Relaxed crystal structures

Zr4SiTe2 (I4/mcm), relaxed in r2SCAN:
{"group": "I4/mcm", "cell": {"a": 10.979, "c": 5.213}, "sites": [["Zr", "16k", 0.0828, 0.2018, 0], ["Si", "4a", 0, 0, 0.25], ["Te", "8h", 0.1464, 0.6464, 0]]}

Zr4SiTe2 (Pnma), relaxed in r2SCAN:
{"group": "Pnma", "cell": {"a": 14.163, "b": 3.811, "c": 11.47}, "sites": [["Zr", "4c", 0.0808, 0.25, 0.0251], ["Zr", "4c", 0.881, 0.25, 0.2073], ["Zr", "4c", 0.0942, 0.25, 0.3267], ["Zr", "4c", 0.2271, 0.75, 0.1281], ["Si", "4c", 0.0292, 0.75, 0.1709], ["Te", "4c", 0.259, 0.25, 0.9023], ["Te", "4c", 0.0633, 0.25, 0.6031]]}

PdSi (Pnma), relaxed in PBEsol:
{"group": "Pnma", "cell": {"a": 5.554, "b": 3.437, "c": 6.089}, "sites": [["Pd", "4c", 0.005, 0.25, 0.1898], ["Si", "4c", 0.1766, 0.25, 0.5739]]}

ZrPdIn2 (Cmcm), relaxed in r2SCAN:
{"group": "Cmcm", "cell": {"a": 4.432, "b": 10.484, "c": 6.99}, "sites": [["Zr", "4c", 0, 0.4259, 0.25], ["Pd", "4c", 0, 0.7005, 0.25], ["In", "8f", 0, 0.1324, 0.0419]]}
